Relaxed structures from a DFT study of an O vacancy in amorphous In-Ga-Zn oxide (In:Ga:Zn = 1:4:1)

They can include metastable forms and reference structures, such as a clean host or a free molecule. Learned potentials proposed many of the starting structures, and made any amorphous part.

A periodic cell (Ga48In12O101Zn12, charge +2), relaxed in r2SCAN:
173
Lattice="12.821 0 0 0 12.821 0 0 0 12.821" pbc="T T T"
O 10.903 1.813 0.129
O 6.1 5.07 0.202
Ga 4.494 1.266 0.274
O 11.823 11.493 0.272
O 0.27 7.828 0.392
O 6.279 1.941 0.498
O 8.763 3.869 0.521
O 10.392 8.932 0.497
In 3.639 11.221 0.471
Ga 12.71 1.717 0.623
O 10.625 6.145 0.66
In 4.534 6.421 0.727
O 2.789 7.512 0.741
O 1.495 4.954 0.791
Ga 6.933 3.626 0.944
Zn 7.624 7.442 1.07
O 1.671 10.458 1.192
O 3.514 2.753 1.282
O 7.648 9.398 1.292
Ga 7.414 0.613 1.354
O 0.724 0.331 1.504
Ga 11.557 7.722 1.477
O 3.851 0.148 1.664
Ga 9.582 5.084 1.721
Ga 1.442 8.675 1.718
Ga 9.359 9.715 1.819
Ga 0.099 11.328 1.834
Zn 10.064 2.235 1.907
O 5.876 7.538 1.984
O 0.12 2.974 2.1
O 4.486 10.188 2.136
Ga 0.473 4.799 2.333
Ga 6.109 9.381 2.344
Zn 2.38 1.107 2.439
O 8.285 1.842 2.42
O 12.423 9.265 2.374
O 8.326 6.186 2.522
O 12.255 6.347 2.601
O 6.612 12.391 2.6
O 4.232 5.488 2.704
O 9.458 11.303 2.72
O 6.426 3.815 2.779
Zn 4.287 3.543 2.923
O 10.385 3.956 2.889
O 11.057 0.981 2.996
Zn 6.287 5.799 3.075
O 10.062 8.482 3.114
O 1.82 8.034 3.482
Zn 5.162 0.52 3.599
Ga 12.525 1.884 3.556
O 12.253 11.415 3.624
Ga 7.832 11.57 3.731
O 3.732 1.959 3.943
Ga 7.525 2.671 3.866
O 6.91 9.973 3.937
Ga 3.851 10.405 3.877
Ga 11.438 9.526 4.011
O 1.241 1.038 4.108
O 1.019 5.082 4.106
In 3.377 6.85 4.053
Ga 10.558 12.361 4.062
O 2.071 10.857 4.194
In 8.933 7.086 4.333
Ga 12.562 6.532 4.443
O 4.432 8.699 4.473
O 4.531 11.878 4.747
O 6.406 1.605 4.767
Ga 10.414 4.116 4.757
O 6.723 6.471 4.829
O 8.848 12.622 4.838
O 10.708 6.028 4.924
O 11.966 2.929 4.988
Ga 0.81 12.186 4.964
O 8.601 3.572 5.075
O 12.357 8.266 5.09
In 1.339 9.278 5.296
O 10.573 10.349 5.48
O 11.728 0.118 5.583
Ga 2.944 1.565 5.578
In 6.309 8.775 5.594
O 3.826 5.679 5.687
Zn 0.733 4.019 5.792
O 8.355 8.385 5.767
Ga 5.648 5.867 6.188
O 1.9 0.229 6.376
Zn 5.841 2.383 6.417
O 2.441 3.194 6.428
O 0.176 5.976 6.422
O 0.439 10.938 6.397
Ga 4.897 11.991 6.541
Ga 11.64 1.704 6.573
O 10.497 4.22 6.69
O 2.443 8.149 6.654
O 4.398 1.055 6.78
O 6.703 11.908 6.832
In 8.36 0.276 6.861
O 5.021 9.996 6.906
Ga 11.407 11.424 6.899
O 9.897 1.717 7.035
Ga 8.881 3.273 6.986
O 5.468 4.222 7
Ga 11.228 5.834 7.121
In 9.75 9.032 7.107
Ga 3.603 4.482 7.243
O 5.525 7.434 7.155
O 12.815 2.797 7.491
Ga 4.068 8.504 7.548
O 7.396 2.116 7.574
Ga 1.37 6.927 7.552
O 9.942 6.954 7.825
O 9.728 11.821 7.755
Ga 1.244 12.396 7.96
O 12.265 0.109 8.12
O 11.34 9.95 8.178
Zn 1.846 2.513 8.3
O 2.521 5.71 8.28
O 8.291 4.317 8.399
O 8.247 9.616 8.436
In 6.374 10.741 8.601
O 0.397 7.884 8.737
O 4.483 11.835 8.694
Zn 4.292 0.967 8.8
O 11.78 5.328 8.869
O 1.446 10.851 8.948
O 3.558 3.521 8.95
Ga 12.204 3.596 9.095
Ga 9.087 5.81 9.074
Ga 0.061 9.63 9.069
O 2.259 0.79 9.165
Ga 7.166 3.029 9.309
O 3.704 8.822 9.303
Ga 9.257 11.263 9.492
O 7.589 12.089 9.639
O 7.704 6.845 9.737
Ga 11.527 0.626 9.753
O 5.653 1.859 9.817
O 1.052 3.5 9.846
O 11.077 2.416 9.921
Ga 2.244 4.906 9.995
Ga 7.999 8.64 10.033
Zn 12.398 6.711 10.088
In 3.21 10.869 10.055
O 6.172 4.357 10.33
O 6.34 9.402 10.264
Ga 4.585 3.322 10.524
O 10.338 12.354 10.563
O 8.123 2.162 10.652
O 9.704 4.993 10.715
Ga 4.799 8.582 10.809
O 9.307 9.803 10.764
O 1.25 6.204 10.904
O 10.899 7.547 10.917
O 12.487 9.984 10.894
O 0.082 0.356 10.955
Ga 1.878 1.065 11.055
In 6.917 0.463 11.173
Ga 6.664 5.906 11.265
O 3.563 1.955 11.547
In 9.745 3.017 11.503
O 3.392 4.568 11.495
O 5.177 7.01 11.581
Ga 10.886 9.286 11.574
O 3.861 9.846 11.743
O 2.191 12.022 11.666
Ga 0.327 11.515 11.764
Ga 9.817 6.415 11.868
O 8.068 6.853 12.194
O 5.205 12.566 12.195
O 1.155 2.334 12.298
Zn 10.258 12.607 12.529
Ga 1.466 6.575 12.654
O 8.371 0.037 12.763
Ga 2.483 3.525 12.785

A periodic cell (Ga48In12O101Zn12, charge +2), relaxed in HSE06:
173
Lattice="12.821 0 0 0 12.821 0 0 0 12.821" pbc="T T T"
O 10.904 1.827 0.128
O 6.06 5.057 0.206
Ga 4.496 1.259 0.262
O 11.841 11.507 0.27
O 0.284 7.822 0.397
O 6.268 1.948 0.525
O 8.752 3.87 0.527
O 10.402 8.946 0.49
In 3.636 11.211 0.468
Ga 12.71 1.724 0.622
O 10.613 6.155 0.669
In 4.545 6.443 0.738
O 2.793 7.497 0.738
O 1.486 4.944 0.792
Ga 6.923 3.634 0.946
Zn 7.625 7.451 1.07
O 1.681 10.455 1.211
O 3.507 2.752 1.277
O 7.659 9.398 1.302
Ga 7.408 0.628 1.361
O 0.711 0.344 1.519
Ga 11.566 7.726 1.466
O 3.824 0.139 1.619
Ga 9.569 5.088 1.72
Ga 1.442 8.673 1.722
Ga 9.371 9.714 1.818
Ga 0.109 11.336 1.829
Zn 10.064 2.241 1.917
O 5.878 7.55 1.984
O 0.1 2.975 2.099
O 4.501 10.202 2.139
Ga 0.457 4.797 2.33
Ga 6.117 9.389 2.348
Zn 2.386 1.099 2.441
O 8.284 1.848 2.428
O 12.426 9.26 2.368
O 8.328 6.195 2.533
O 12.261 6.354 2.591
O 6.622 12.408 2.616
O 4.237 5.504 2.713
O 9.463 11.295 2.724
O 6.429 3.823 2.781
Zn 4.284 3.545 2.907
O 10.374 3.967 2.888
O 11.053 0.978 3.001
Zn 6.292 5.804 3.082
O 10.067 8.489 3.111
O 1.854 8.046 3.477
Zn 5.189 0.529 3.647
Ga 12.526 1.873 3.551
O 12.255 11.407 3.619
Ga 7.842 11.565 3.723
O 3.73 1.95 3.946
Ga 7.529 2.688 3.867
O 6.914 9.975 3.941
Ga 3.859 10.41 3.876
In 3.409 6.876 4.049
Ga 11.446 9.524 4.005
O 1.235 1.03 4.111
O 0.971 5.069 4.108
Ga 10.563 12.357 4.059
O 2.084 10.853 4.213
In 8.944 7.096 4.323
Ga 12.542 6.524 4.436
O 4.448 8.711 4.476
O 6.414 1.635 4.78
Ga 10.411 4.117 4.755
O 6.708 6.478 4.835
O 4.54 11.874 4.758
O 8.855 12.596 4.846
O 10.699 6.029 4.908
O 11.953 2.915 4.983
Ga 0.814 12.18 4.968
O 8.605 3.577 5.078
O 12.38 8.264 5.063
In 1.345 9.276 5.291
O 10.58 10.328 5.483
O 11.725 0.107 5.582
Ga 2.943 1.562 5.583
In 6.318 8.77 5.594
O 3.806 5.709 5.691
Zn 0.718 4.016 5.795
O 8.358 8.373 5.758
Ga 5.629 5.879 6.186
O 1.894 0.231 6.379
Zn 5.845 2.379 6.444
O 2.434 3.194 6.424
O 0.167 5.989 6.431
O 0.439 10.932 6.386
Ga 4.907 11.991 6.546
Ga 11.636 1.7 6.559
O 10.495 4.231 6.68
O 2.439 8.177 6.671
O 4.393 1.05 6.783
In 8.378 0.279 6.853
O 5.048 10.003 6.908
Ga 11.408 11.413 6.891
O 6.702 11.951 6.872
O 9.896 1.724 7.018
Ga 8.883 3.279 6.986
O 5.443 4.232 6.978
Ga 11.23 5.832 7.132
O 5.521 7.445 7.149
In 9.743 9.027 7.1
Ga 3.587 4.488 7.236
O 12.801 2.789 7.488
Ga 1.372 6.937 7.55
Ga 4.076 8.522 7.545
O 7.41 2.12 7.583
O 9.943 6.952 7.827
O 9.736 11.832 7.763
Ga 1.24 12.401 7.963
O 12.264 0.102 8.12
O 11.341 9.935 8.154
Zn 1.841 2.517 8.303
O 2.507 5.707 8.275
O 8.299 4.313 8.407
O 8.235 9.623 8.402
In 6.376 10.762 8.61
O 0.403 7.885 8.745
O 4.475 11.82 8.705
Zn 4.293 0.949 8.809
O 3.549 3.529 8.943
O 11.763 5.318 8.875
O 1.438 10.85 8.943
Ga 12.194 3.589 9.091
Ga 9.095 5.803 9.08
Ga 0.053 9.629 9.059
O 2.254 0.791 9.164
Ga 7.17 3.026 9.319
O 3.712 8.822 9.302
Ga 9.262 11.275 9.494
Ga 11.529 0.626 9.747
O 7.593 12.075 9.668
O 5.652 1.865 9.812
O 1.04 3.507 9.835
O 7.735 6.847 9.766
O 11.074 2.41 9.923
Ga 2.235 4.902 9.989
Ga 7.997 8.648 9.986
In 3.196 10.851 10.046
Zn 12.4 6.704 10.085
O 6.343 9.397 10.238
O 6.17 4.355 10.334
Ga 4.578 3.318 10.511
O 10.345 12.356 10.565
O 8.116 2.164 10.67
O 9.72 4.976 10.719
O 9.316 9.787 10.724
Ga 4.809 8.588 10.805
O 0.086 0.353 10.941
O 1.248 6.193 10.911
O 10.897 7.527 10.93
O 12.468 9.985 10.881
Ga 1.884 1.048 11.056
In 6.931 0.457 11.184
Ga 6.652 5.895 11.28
O 3.565 1.94 11.539
In 9.743 3.013 11.503
O 3.377 4.546 11.481
O 5.188 7.025 11.592
Ga 10.876 9.268 11.558
O 3.881 9.864 11.731
Ga 0.312 11.514 11.742
O 2.178 12.001 11.652
Ga 9.812 6.394 11.871
O 8.064 6.774 12.23
O 5.233 12.575 12.195
O 1.16 2.32 12.295
Zn 10.26 12.62 12.527
Ga 1.47 6.563 12.658
O 8.37 0.046 12.779
Ga 2.479 3.519 12.781

A periodic cell (Ga48In12O101Zn12, charge +2), relaxed in r2SCAN:
173
Lattice="12.821 0 0 0 12.821 0 0 0 12.821" pbc="T T T"
O 5.935 4.921 0.097
O 10.911 1.686 0.187
O 11.951 11.614 0.233
Ga 4.48 1.276 0.268
O 10.612 9.176 0.427
O 6.273 1.889 0.531
In 3.684 11.248 0.454
O 8.71 3.849 0.646
O 2.81 7.497 0.627
Ga 12.704 1.7 0.67
In 4.521 6.368 0.688
O 0.278 7.974 0.692
O 1.448 4.945 0.77
O 10.176 6.452 0.834
Ga 6.888 3.604 0.926
Zn 7.809 7.276 1.034
O 3.485 2.773 1.28
O 7.773 9.237 1.261
O 1.67 10.44 1.303
Ga 7.436 0.604 1.39
Ga 11.416 7.68 1.476
O 3.835 0.148 1.642
O 0.814 0.409 1.612
Ga 1.778 8.657 1.691
Ga 9.449 9.785 1.713
O 5.936 7.467 1.83
Ga 0.198 11.503 1.773
Zn 10.077 2.206 1.937
Ga 9.514 5.063 1.853
O 0.166 2.914 2.131
O 4.507 10.102 2.086
Ga 6.171 9.288 2.237
Ga 0.405 4.747 2.306
Zn 2.456 1.172 2.493
O 8.32 1.782 2.491
O 12.206 6.301 2.511
O 6.56 12.415 2.615
O 8.238 6.08 2.743
O 9.377 11.333 2.672
O 6.354 3.773 2.762
O 10.509 3.915 2.846
O 4.155 5.513 2.756
Zn 4.266 3.556 2.917
O 10.451 8.618 2.86
O 11.138 0.904 2.955
Zn 6.213 5.787 3.018
O 1.885 8.049 3.426
O 12.139 11.11 3.4
Ga 12.561 1.839 3.598
Zn 5.228 0.583 3.704
Ga 7.777 11.545 3.708
Ga 3.891 10.444 3.832
Ga 7.528 2.709 3.86
O 6.835 9.958 3.861
O 3.754 1.967 3.965
Ga 10.518 12.334 4.001
O 0.889 5.037 4.061
O 1.283 1.015 4.201
In 3.407 6.818 4.223
Ga 11.326 9.546 4.164
O 2.091 10.91 4.151
Ga 12.442 6.477 4.383
O 4.322 8.747 4.536
Ga 10.471 4.073 4.74
O 4.562 11.889 4.747
O 10.634 5.987 4.789
O 6.282 6.582 4.765
O 8.821 12.576 4.811
O 6.503 1.627 4.86
In 8.562 6.444 4.854
O 12.409 8.267 4.908
O 11.969 2.879 5.019
O 8.609 3.722 4.96
Ga 0.901 12.166 5.059
In 1.391 9.272 5.212
O 11.718 0.08 5.504
In 6.244 8.762 5.53
O 10.427 10.384 5.505
Ga 2.886 1.57 5.593
O 8.298 8.317 5.651
Zn 0.7 4.075 5.781
O 2.879 5.945 6.01
O 0.324 10.833 6.245
Zn 5.782 2.458 6.438
O 2.311 3.162 6.406
O 0.106 5.999 6.354
O 1.957 0.132 6.452
O 5.124 4.291 6.545
Ga 6.003 5.862 6.464
Ga 11.6 1.685 6.59
Ga 4.865 12.034 6.557
O 4.379 1.094 6.734
O 10.472 4.308 6.67
In 8.326 0.397 6.777
O 7.805 5.541 6.757
O 2.383 8.438 6.8
O 9.808 1.839 6.85
O 5.092 10.042 6.915
Ga 11.375 11.439 6.888
O 6.669 12.07 6.897
In 9.665 9.044 7.027
Ga 8.847 3.479 7.062
Ga 3.419 4.532 7.216
Ga 11.283 5.846 7.227
O 5.43 7.437 7.185
Ga 1.534 6.849 7.349
O 7.354 2.382 7.61
O 12.715 2.773 7.594
Ga 4.058 8.607 7.561
O 9.98 7.052 7.755
O 9.719 11.966 7.761
O 12.244 0.084 8.041
O 11.29 9.958 8.131
Ga 1.256 12.486 8.078
Zn 1.763 2.59 8.346
Ga 8.559 6.003 8.403
O 8.187 9.669 8.351
O 2.471 5.675 8.463
O 0.397 7.808 8.562
In 6.346 10.837 8.617
O 4.44 11.907 8.679
Zn 4.289 1.093 8.755
O 3.641 3.296 8.754
O 8.702 4.223 8.88
O 11.856 5.314 8.877
Ga 0.08 9.556 8.909
O 1.415 10.861 8.917
O 2.252 0.84 9.193
Ga 12.1 3.583 9.244
O 3.724 8.888 9.326
Ga 7.235 3.037 9.438
Ga 9.238 11.287 9.45
O 7.595 6.905 9.649
Ga 11.479 0.562 9.687
O 7.593 12.123 9.682
O 5.683 1.855 9.891
O 10.976 2.295 9.868
O 1.008 3.528 9.926
Ga 7.957 8.679 9.947
Zn 12.323 6.785 9.991
In 3.198 10.889 10.047
O 6.083 4.417 10.148
Ga 2.014 5.052 10.135
O 6.333 9.468 10.277
Ga 4.508 3.341 10.421
O 10.375 12.256 10.576
O 9.275 9.779 10.674
O 0.101 0.312 10.801
Ga 4.807 8.612 10.823
O 12.478 9.911 10.781
O 8.081 2.202 10.862
O 10.832 7.478 10.943
O 1.101 6.377 11.011
Ga 1.862 1.049 11.065
In 6.893 0.46 11.229
Ga 6.588 5.857 11.205
O 3.31 4.578 11.42
O 10.781 4.677 11.413
Ga 10.854 9.242 11.446
O 3.529 1.995 11.559
In 9.818 2.937 11.586
O 5.178 7.024 11.565
Ga 0.283 11.471 11.6
O 2.154 11.996 11.668
Ga 9.893 6.167 11.825
O 3.834 9.851 11.759
O 8.084 6.504 12.114
O 5.141 12.562 12.162
O 1.12 2.284 12.308
Zn 10.255 12.572 12.529
Ga 2.459 3.5 12.743
Ga 1.312 6.614 12.765
O 8.358 12.777 12.802

A periodic cell (Ga48In12O101Zn12, charge +2), relaxed in HSE06:
173
Lattice="12.821 0 0 0 12.821 0 0 0 12.821" pbc="T T T"
O 5.925 4.946 0.123
O 10.908 1.698 0.191
O 11.963 11.618 0.228
Ga 4.481 1.275 0.26
O 10.616 9.185 0.421
In 3.704 11.243 0.438
O 6.259 1.909 0.549
O 2.809 7.491 0.624
Ga 12.701 1.711 0.666
O 8.692 3.863 0.661
In 4.535 6.403 0.704
O 0.282 7.954 0.704
O 1.439 4.939 0.768
O 10.141 6.475 0.848
Ga 6.877 3.619 0.939
Zn 7.821 7.288 1.035
O 3.479 2.777 1.276
O 7.785 9.247 1.271
O 1.668 10.438 1.304
Ga 7.421 0.623 1.389
Ga 11.412 7.681 1.47
O 3.8 0.142 1.596
O 0.785 0.424 1.633
Ga 1.777 8.656 1.685
Ga 9.461 9.788 1.715
O 5.947 7.484 1.832
Ga 0.201 11.508 1.767
Zn 10.07 2.211 1.947
Ga 9.5 5.071 1.861
O 0.141 2.921 2.13
O 4.525 10.119 2.084
Ga 6.183 9.3 2.24
Ga 0.39 4.749 2.299
Zn 2.458 1.166 2.493
O 8.308 1.793 2.493
O 12.181 6.29 2.502
O 6.565 12.435 2.626
O 9.382 11.328 2.68
O 6.352 3.785 2.774
O 4.158 5.536 2.764
O 8.24 6.086 2.767
Zn 4.263 3.564 2.906
O 10.49 3.922 2.853
O 10.472 8.633 2.851
O 11.121 0.91 2.974
Zn 6.216 5.799 3.026
O 1.915 8.064 3.418
O 12.139 11.114 3.39
Ga 12.56 1.828 3.591
Zn 5.243 0.588 3.748
Ga 7.781 11.547 3.697
Ga 3.903 10.444 3.832
Ga 7.528 2.718 3.863
O 6.836 9.966 3.863
O 3.744 1.962 3.966
O 0.865 5.05 4.049
Ga 10.517 12.333 4.009
O 1.275 1.008 4.207
In 3.411 6.832 4.227
Ga 11.34 9.555 4.162
O 2.109 10.906 4.165
Ga 12.418 6.475 4.375
O 4.336 8.749 4.534
Ga 10.464 4.07 4.743
O 10.622 5.984 4.796
O 6.289 6.594 4.769
O 4.571 11.88 4.761
O 8.819 12.559 4.819
O 6.499 1.652 4.867
In 8.562 6.464 4.863
O 12.43 8.267 4.872
O 11.972 2.877 5.012
O 8.616 3.698 4.977
Ga 0.915 12.162 5.065
In 1.399 9.269 5.203
O 11.714 0.075 5.511
In 6.247 8.763 5.528
O 10.436 10.372 5.507
Ga 2.885 1.569 5.599
O 8.295 8.328 5.651
Zn 0.711 4.085 5.758
O 2.873 5.944 5.994
O 0.322 10.823 6.218
O 2.309 3.164 6.403
O 0.098 6.001 6.36
O 1.949 0.136 6.458
Zn 5.785 2.462 6.459
Ga 6.005 5.869 6.459
Ga 11.597 1.688 6.572
O 5.125 4.304 6.558
Ga 4.875 12.031 6.566
O 4.376 1.089 6.737
O 10.473 4.299 6.667
O 7.804 5.559 6.742
In 8.344 0.38 6.78
O 2.386 8.433 6.786
O 9.811 1.825 6.86
O 5.109 10.043 6.917
Ga 11.381 11.431 6.887
O 6.667 12.097 6.932
In 9.659 9.047 7.027
Ga 8.852 3.461 7.063
Ga 3.417 4.538 7.208
Ga 11.279 5.834 7.231
O 5.42 7.44 7.17
Ga 1.53 6.85 7.344
O 7.361 2.374 7.618
O 12.71 2.743 7.598
Ga 4.06 8.614 7.55
O 9.976 7.049 7.732
O 9.719 11.949 7.766
O 12.244 0.057 8.051
O 11.301 9.941 8.108
Ga 1.253 12.487 8.086
Zn 1.768 2.592 8.346
O 8.18 9.668 8.337
Ga 8.558 6.003 8.388
O 2.466 5.673 8.451
O 0.406 7.804 8.571
In 6.351 10.84 8.622
O 4.436 11.887 8.683
Zn 4.29 1.073 8.762
O 3.64 3.304 8.75
O 8.688 4.224 8.861
O 11.822 5.3 8.886
Ga 0.077 9.55 8.907
O 1.415 10.852 8.904
O 2.249 0.839 9.194
Ga 12.102 3.57 9.227
O 3.728 8.882 9.316
Ga 7.237 3.036 9.44
Ga 9.239 11.288 9.457
O 7.611 6.903 9.643
Ga 11.485 0.56 9.687
O 7.592 12.1 9.707
O 5.685 1.853 9.889
O 10.987 2.292 9.882
O 1.003 3.538 9.911
Ga 7.955 8.677 9.923
Zn 12.328 6.766 9.993
In 3.187 10.867 10.031
Ga 2.022 5.046 10.124
O 6.088 4.404 10.176
O 6.334 9.458 10.257
Ga 4.506 3.33 10.413
O 9.289 9.76 10.644
O 10.375 12.261 10.575
O 0.108 0.303 10.794
Ga 4.812 8.611 10.81
O 12.471 9.912 10.773
O 8.086 2.201 10.86
O 1.11 6.361 11.013
O 10.845 7.466 10.964
Ga 1.87 1.032 11.067
In 6.907 0.46 11.229
Ga 6.576 5.854 11.22
O 3.303 4.551 11.407
Ga 10.854 9.231 11.441
O 10.751 4.675 11.451
O 3.533 1.976 11.554
In 9.817 2.933 11.585
O 5.173 7.029 11.568
Ga 0.281 11.467 11.592
O 2.154 11.977 11.648
O 3.853 9.864 11.74
Ga 9.878 6.172 11.837
O 8.072 6.505 12.111
O 5.18 12.568 12.181
O 1.127 2.271 12.307
Zn 10.256 12.586 12.524
Ga 2.455 3.496 12.74
Ga 1.317 6.605 12.763
O 8.354 12.797 12.811

A periodic cell (Ga48In12O101Zn12, charge +2), relaxed in r2SCAN:
173
Lattice="12.821 0 0 0 12.821 0 0 0 12.821" pbc="T T T"
O 8.345 12.752 0
O 5.993 4.907 0.075
O 10.888 1.603 0.204
Ga 4.464 1.288 0.322
O 11.919 11.463 0.276
O 10.563 8.956 0.428
In 3.699 11.231 0.468
Ga 12.691 1.662 0.631
O 6.268 1.867 0.551
O 8.754 3.784 0.602
O 1.434 4.927 0.639
O 2.838 7.485 0.637
In 4.545 6.329 0.675
O 10.571 6.121 0.803
O 0.311 7.885 0.777
Ga 6.91 3.576 0.925
Zn 7.756 7.279 0.99
O 3.412 2.768 1.295
O 7.789 9.227 1.279
O 1.676 10.397 1.33
Ga 7.43 0.586 1.413
Ga 11.48 7.554 1.523
O 0.81 0.372 1.562
O 3.841 0.128 1.679
Ga 1.811 8.619 1.739
Ga 9.49 9.698 1.729
Ga 9.495 5.015 1.829
O 5.939 7.457 1.825
Ga 0.209 11.476 1.792
Zn 10.085 2.168 1.95
O 0.009 2.917 2.048
O 4.516 10.092 2.099
Ga 0.596 4.671 2.268
Ga 6.175 9.269 2.255
Zn 2.438 1.095 2.527
O 8.341 1.723 2.525
O 6.563 12.38 2.631
O 6.546 3.838 2.728
O 4.188 5.548 2.736
O 8.312 6.172 2.651
O 9.449 11.221 2.742
O 12.439 6.183 2.758
O 10.412 3.875 2.897
O 10.579 8.561 2.887
O 11.139 0.923 3.029
Zn 3.556 3.698 3.049
Zn 6.207 5.73 2.994
O 1.864 8.043 3.49
O 12.2 11.172 3.467
Ga 12.567 1.908 3.592
O 1.758 4.401 3.635
Zn 5.242 0.614 3.724
Ga 7.799 11.505 3.696
Ga 7.55 2.734 3.849
Ga 3.912 10.459 3.845
O 6.859 9.921 3.873
O 3.722 1.944 4.016
Ga 10.509 12.392 4.092
O 1.24 0.999 4.177
In 3.438 6.829 4.225
Ga 11.3 9.662 4.179
O 2.118 10.926 4.172
Ga 12.199 6.696 4.479
O 4.358 8.74 4.519
Ga 10.463 4.083 4.747
O 10.523 6.016 4.807
In 8.469 6.392 4.826
O 6.261 6.527 4.761
O 4.61 11.883 4.767
O 8.79 12.57 4.808
O 6.528 1.649 4.861
O 12.088 3.026 5.006
O 8.564 3.824 4.97
O 12.342 8.411 5.032
Ga 0.848 12.179 5.056
In 1.404 9.312 5.244
Zn 1.119 4.295 5.428
In 6.252 8.751 5.548
O 10.39 10.45 5.541
O 11.714 0.145 5.587
Ga 2.877 1.543 5.637
O 8.296 8.269 5.671
O 2.751 5.801 5.926
O 0.1 5.971 6.125
O 0.312 10.843 6.259
O 1.951 0.107 6.447
Zn 5.771 2.441 6.43
Ga 11.575 1.853 6.536
O 2.258 3.109 6.484
Ga 5.993 5.826 6.484
O 5.091 4.271 6.582
Ga 4.874 12.026 6.581
O 9.755 1.883 6.651
O 10.485 4.269 6.665
O 2.458 8.355 6.723
In 8.32 0.404 6.774
O 4.38 1.08 6.77
O 7.785 5.535 6.802
O 5.106 10.02 6.938
O 6.675 12.066 6.93
Ga 8.797 3.499 7.019
In 9.692 8.994 7.02
Ga 11.361 11.476 6.956
Ga 11.33 5.774 7.204
O 5.404 7.402 7.169
Ga 3.401 4.456 7.28
Ga 1.547 6.813 7.279
O 7.341 2.372 7.613
Ga 4.071 8.595 7.593
O 12.585 2.583 7.837
O 10.038 6.993 7.766
O 9.717 12.04 7.821
O 11.258 9.936 8.145
Ga 1.289 12.42 8.08
O 12.291 12.686 8.176
Zn 1.64 2.566 8.401
O 2.484 5.682 8.434
Ga 8.597 5.975 8.425
O 0.376 7.81 8.409
O 8.229 9.661 8.356
In 6.369 10.83 8.634
O 4.444 11.88 8.699
Zn 4.255 1.076 8.785
O 3.58 3.276 8.809
O 12.095 5.291 8.767
O 8.729 4.186 8.86
Ga 0.077 9.553 8.873
O 1.487 10.769 8.883
O 2.236 0.802 9.222
Ga 7.241 3.018 9.435
Ga 12.004 3.603 9.436
O 3.734 8.83 9.356
Ga 9.254 11.269 9.478
Ga 11.511 0.508 9.718
O 7.667 6.875 9.704
O 7.598 12.08 9.745
O 5.665 1.847 9.891
O 10.929 2.204 9.945
Zn 12.383 6.804 9.895
Ga 7.991 8.664 9.945
O 0.975 3.556 9.999
O 6.113 4.418 10.138
Ga 2.024 5.051 10.114
In 3.217 10.843 10.072
O 6.357 9.433 10.256
Ga 4.529 3.343 10.429
O 10.406 12.186 10.616
O 9.308 9.731 10.697
Ga 4.847 8.581 10.838
O 12.502 9.85 10.776
O 0.087 0.271 10.909
O 8.038 2.186 10.88
O 1.172 6.461 10.943
O 10.915 7.41 10.924
Ga 1.866 0.985 11.094
O 10.788 4.566 11.152
Ga 6.683 5.822 11.233
In 6.865 0.447 11.254
O 3.338 4.591 11.403
Ga 10.881 9.167 11.458
O 3.529 1.994 11.587
In 9.794 2.853 11.627
O 5.293 7.023 11.601
Ga 0.271 11.408 11.639
O 2.157 11.929 11.686
Ga 10.042 6.068 11.818
O 3.887 9.823 11.779
O 8.236 6.403 12.176
O 5.108 12.567 12.184
O 1.114 2.249 12.287
Zn 10.24 12.505 12.546
Ga 2.464 3.459 12.678
Ga 1.36 6.623 12.709
